Relaxed structures: Pnma TiB(001) on F-43m AlSb(100)

2 cells of TiB(001) on 2 of AlSb(100), with [100] along [001]; the film is strained by +1.2% and +1.1% in the plane and −0.3% along its normal. The learned potential PET-MAD placed the film on the substrate, for up to three pairs of terminations. DFT then relaxed up to 6 Å on each side of the interface, with the rest of the substrate held and the rest of the film rigid, and the same atoms of each slab alone.

The interface (16 Al, 24 B, 16 Sb and 24 Ti atoms), relaxed in r2SCAN+rVV10:
80
Lattice="4.3594 4.3594 0 -4.3594 4.3594 0 0 0 50.4" pbc="T T F"
Sb -1.899 4.371 7.197
Sb 1.915 4.372 7.192
Al 0.007 0.039 7.93
Al -2.176 2.189 8.778
Al -2.163 6.553 8.778
Sb 0.01 2.143 10.369
Sb 0.01 6.577 10.375
Al 0 0 11.908
Al 0 4.359 11.908
Sb -2.18 4.359 13.449
Sb 2.18 4.359 13.449
Al -2.18 2.18 14.99
Al 2.18 2.18 14.99
Sb 0 2.18 16.532
Sb 0 6.539 16.532
Al 0 0 18.073
Al 0 4.359 18.073
Sb -2.18 4.359 19.614
Sb 2.18 4.359 19.614
Al -2.18 2.18 21.156
Al 2.18 2.18 21.156
Sb 0 2.18 22.697
Sb 0 6.539 22.697
Al 0 0 24.238
Al 0 4.359 24.238
Sb -2.167 4.334 25.779
Sb 2.163 4.397 25.773
Al -2.153 6.55 27.229
Al 2.058 6.549 27.364
Sb 0.006 1.837 28.687
Sb -0.116 6.777 28.935
Al 0.148 4.277 29.896
Ti -2.014 2.187 30.764
Ti -4.116 4.375 30.815
B -1.824 4.464 31.044
B 0.417 2.356 31.072
B -2.621 5.845 31.785
B -0.496 3.653 31.895
Ti 1.93 3.87 31.941
Ti -0.271 6.052 31.919
Ti -0.306 1.636 33.086
Ti -2.487 3.841 33.119
B 1.708 5.85 33.164
B -0.463 8.024 33.169
B 2.54 4.495 34.085
B 0.357 6.67 34.074
Ti 0.18 4.306 34.163
Ti -2.011 6.493 34.163
Ti -2 2.137 35.344
Ti -4.176 4.314 35.344
B 0.361 2.314 35.436
B -1.818 4.496 35.439
B -0.467 3.665 36.344
B -2.647 5.845 36.344
Ti 1.894 3.848 36.442
Ti -0.285 6.028 36.442
Ti -0.286 1.668 37.605
Ti -2.466 3.847 37.605
B 1.712 5.845 37.704
B -0.468 8.025 37.704
B 2.544 4.497 38.604
B 0.364 6.677 38.604
Ti 0.177 4.311 38.704
Ti -2.003 6.491 38.704
Ti -2.005 2.131 39.868
Ti -4.184 4.311 39.868
B 0.354 2.309 39.975
B -1.826 4.489 39.975
B -0.476 3.659 40.888
Ti 1.873 3.829 40.923
B -2.656 5.839 40.888
Ti -0.307 6.008 40.923
Ti -0.298 1.658 42.141
Ti -2.477 3.837 42.141
B 1.726 5.861 42.296
B -0.454 8.041 42.296
B 2.484 4.437 42.963
B 0.304 6.617 42.963
Ti 0.283 4.418 43.236
Ti -1.897 6.598 43.236

The strained slab of Pnma TiB(001) alone (24 B and 24 Ti atoms), relaxed in r2SCAN+rVV10:
48
Lattice="4.3594 4.3594 0 -4.3594 4.3594 0 0 0 25.6" pbc="T T F"
Ti -1.913 2.228 6.546
Ti -4.093 4.408 6.546
B 0.265 2.227 6.882
B -1.914 4.406 6.882
B -0.493 3.648 7.592
B -2.673 5.827 7.592
Ti 1.866 3.828 7.672
Ti -0.313 6.007 7.672
Ti -0.308 1.653 8.928
Ti -2.488 3.833 8.928
B 1.7 5.841 8.902
B -0.48 8.021 8.902
B 2.525 4.486 9.82
B 0.345 6.666 9.82
Ti 0.17 4.311 9.93
Ti -2.01 6.491 9.93
Ti -2.017 2.124 11.11
Ti -4.197 4.304 11.11
B 0.352 2.313 11.221
B -1.827 4.493 11.221
B -0.48 3.661 12.121
B -2.659 5.84 12.121
Ti 1.882 3.844 12.219
Ti -0.298 6.023 12.219
Ti -0.298 1.663 13.382
Ti -2.478 3.843 13.382
B 1.7 5.84 13.481
B -0.48 8.02 13.481
B 2.531 4.493 14.38
B 0.352 6.673 14.38
Ti 0.165 4.307 14.481
Ti -2.015 6.487 14.481
Ti -2.017 2.127 15.645
Ti -4.197 4.306 15.645
B 0.342 2.304 15.752
B -1.838 4.484 15.752
B -0.488 3.655 16.664
Ti 1.86 3.824 16.7
B -2.668 5.835 16.664
Ti -0.32 6.004 16.7
Ti -0.31 1.653 17.918
Ti -2.49 3.833 17.918
B 1.714 5.857 18.073
B -0.466 8.036 18.073
B 2.472 4.433 18.74
B 0.292 6.613 18.74
Ti 0.27 4.413 19.012
Ti -1.91 6.593 19.012

The interface (16 Al, 24 B, 16 Sb and 24 Ti atoms), relaxed in r2SCAN+rVV10:
80
Lattice="4.3594 4.3594 0 -4.3594 4.3594 0 0 0 50.4" pbc="T T F"
Sb -1.899 4.371 7.403
Sb 1.915 4.372 7.397
Al 0.007 0.039 8.136
Al -2.176 2.189 8.984
Al -2.163 6.553 8.983
Sb 0.01 2.143 10.575
Sb 0.01 6.577 10.581
Al 0 0 12.113
Al 0 4.359 12.113
Sb -2.18 4.359 13.655
Sb 2.18 4.359 13.655
Al -2.18 2.18 15.196
Al 2.18 2.18 15.196
Sb 0 2.18 16.737
Sb 0 6.539 16.737
Al 0 0 18.279
Al 0 4.359 18.279
Sb -2.18 4.359 19.82
Sb 2.18 4.359 19.82
Al -2.18 2.18 21.361
Al 2.18 2.18 21.361
Sb 0 2.18 22.902
Sb 0 6.539 22.902
Al 0 0 24.444
Al 0 4.359 24.444
Sb -2.189 3.995 25.935
Sb 2.14 4.299 26.011
Al -1.92 6.275 27.189
Sb 0.305 7.461 28.405
Al 2.059 5.253 28.521
Sb 0.124 3.142 29.454
Al -1.967 5.408 29.702
Ti -0.328 0.47 30.581
Ti -2.505 2.657 30.629
B 1.773 4.736 30.706
B -0.473 6.88 30.723
Ti 1.898 2.729 31.778
Ti -0.272 4.899 31.761
B -2.681 4.682 31.875
B -0.513 2.486 31.966
B 0.35 1.161 32.752
B -1.835 3.356 32.769
Ti 2.344 5.343 32.862
Ti 0.17 7.532 32.867
Ti 0.19 3.196 34.011
Ti -1.998 5.362 34.01
B 2.534 3.354 34.122
B 0.351 5.538 34.124
B 1.707 4.711 35.041
B -0.477 6.886 35.038
Ti -0.291 0.525 35.121
Ti -2.479 2.713 35.121
Ti 1.889 2.714 36.283
Ti -0.291 4.894 36.283
B -0.473 2.532 36.381
B -2.652 4.712 36.381
B 0.358 1.182 37.293
B -1.822 3.361 37.293
Ti 2.353 5.356 37.389
Ti 0.173 7.536 37.389
Ti 0.162 3.168 38.53
Ti -2.017 5.348 38.53
B 2.538 3.362 38.63
B 0.358 5.542 38.63
B 1.699 4.703 39.539
B -0.481 6.883 39.539
Ti -0.31 0.516 39.668
Ti -2.489 2.695 39.668
Ti 1.87 2.697 40.763
Ti -0.309 4.877 40.763
B -0.499 2.506 40.937
B -2.679 4.686 40.937
B 0.356 1.181 41.794
B -1.824 3.361 41.794
Ti 2.331 5.336 42.034
Ti 0.152 7.516 42.034
B 2.423 3.246 42.873
B 0.243 5.426 42.873
Ti 0.233 3.239 43.017
Ti -1.946 5.419 43.017

The strained slab of Pnma TiB(001) alone (24 B and 24 Ti atoms), relaxed in r2SCAN+rVV10:
48
Lattice="4.3594 4.3594 0 -4.3594 4.3594 0 0 0 25.6" pbc="T T F"
Ti -0.444 0.451 6.604
Ti -2.623 2.63 6.604
B 1.744 4.817 6.799
B -0.436 6.997 6.799
Ti 1.816 2.71 7.573
Ti -0.364 4.889 7.573
B -0.57 2.504 7.842
B -2.75 4.684 7.842
B 0.273 1.167 8.682
B -1.907 3.346 8.682
Ti 2.274 5.348 8.868
Ti 0.094 7.527 8.868
Ti 0.097 3.171 9.964
Ti -2.083 5.351 9.964
B 2.445 3.339 10.086
B 0.265 5.519 10.086
B 1.603 4.677 11.012
B -0.577 6.856 11.012
Ti -0.376 0.518 11.078
Ti -2.556 2.698 11.078
Ti 1.793 2.688 12.246
Ti -0.387 4.867 12.246
B -0.568 2.506 12.344
B -2.748 4.685 12.344
B 0.262 1.156 13.256
B -1.918 3.335 13.256
Ti 2.257 5.33 13.352
Ti 0.078 7.51 13.352
Ti 0.066 3.142 14.493
Ti -2.113 5.322 14.493
B 2.442 3.336 14.593
B 0.263 5.516 14.593
B 1.603 4.677 15.502
B -0.576 6.857 15.502
Ti -0.405 0.489 15.631
Ti -2.585 2.669 15.631
Ti 1.775 2.671 16.726
Ti -0.405 4.85 16.726
B -0.595 2.48 16.899
B -2.774 4.66 16.899
B 0.26 1.155 17.757
B -1.92 3.335 17.757
Ti 2.236 5.31 17.997
Ti 0.056 7.49 17.997
B 2.327 3.22 18.835
B 0.147 5.4 18.835
Ti 0.138 3.213 18.98
Ti -2.042 5.393 18.98

The interface (16 Al, 24 B, 16 Sb and 24 Ti atoms), relaxed in r2SCAN+rVV10:
80
Lattice="4.3594 4.3594 0 -4.3594 4.3594 0 0 0 51.2" pbc="T T F"
Sb 2.084 4.363 6.761
Al 2.192 2.814 8.775
Al 2.196 5.917 8.769
Sb 0.013 2.181 10.17
Sb 0.017 6.556 10.164
Al -4.339 4.366 11.727
Al -0.022 4.369 11.715
Sb -2.18 4.359 13.255
Sb 2.18 4.359 13.255
Al -2.18 2.18 14.796
Al 2.18 2.18 14.796
Sb 0 2.18 16.338
Sb 0 6.539 16.338
Al 0 0 17.879
Al 0 4.359 17.879
Sb -2.18 4.359 19.42
Sb 2.18 4.359 19.42
Al -2.18 2.18 20.962
Al 2.18 2.18 20.962
Sb 0 2.18 22.503
Sb 0 6.539 22.503
Al 0 0 24.044
Al 0 4.359 24.044
Sb -2.18 4.359 25.585
Sb 2.18 4.359 25.585
Al -2.211 2.212 27.116
Al -2.145 6.507 27.131
Sb -0.009 2.146 28.567
Sb 0.02 6.427 28.738
Al 3.654 4.364 29.994
Al 0.703 4.101 30.225
Sb -2.127 4.573 30.894
Ti 0.097 6.684 31.912
B 0.166 0.328 32.215
Ti 2.246 4.603 32.182
B -1.997 2.535 32.273
B -0.6 1.739 32.98
Ti 1.726 1.932 33.149
B -2.841 3.854 33.127
Ti -0.397 4.072 33.13
Ti 3.919 4.072 34.323
Ti 1.734 6.252 34.348
B 1.562 3.894 34.417
B -0.621 6.071 34.37
B 2.393 2.544 35.302
B 0.206 4.724 35.308
Ti 0.039 2.362 35.411
Ti -2.155 4.552 35.38
Ti 2.212 4.548 36.57
Ti 0.034 6.726 36.561
B 0.211 0.368 36.671
B -1.966 2.547 36.669
B -0.617 1.718 37.575
B -2.797 3.898 37.575
Ti 1.744 1.901 37.673
Ti -0.435 4.08 37.673
Ti 3.924 4.08 38.836
Ti 1.744 6.259 38.836
B 1.562 3.898 38.935
B -0.618 6.077 38.935
B 2.394 2.55 39.835
B 0.214 4.73 39.835
Ti 0.027 2.364 39.935
Ti -2.152 4.544 39.935
Ti 2.205 4.543 41.099
Ti 0.025 6.723 41.099
B 0.204 0.362 41.206
B -1.976 2.541 41.206
B -0.626 1.712 42.118
B -2.805 3.892 42.118
Ti 1.723 1.881 42.154
Ti -0.457 4.061 42.154
Ti 3.912 4.07 43.372
Ti 1.732 6.25 43.372
B 1.576 3.914 43.527
B -0.603 6.093 43.527
B 2.334 2.49 44.194
B 0.155 4.67 44.194
Ti 0.133 2.471 44.466
Ti -2.047 4.65 44.466
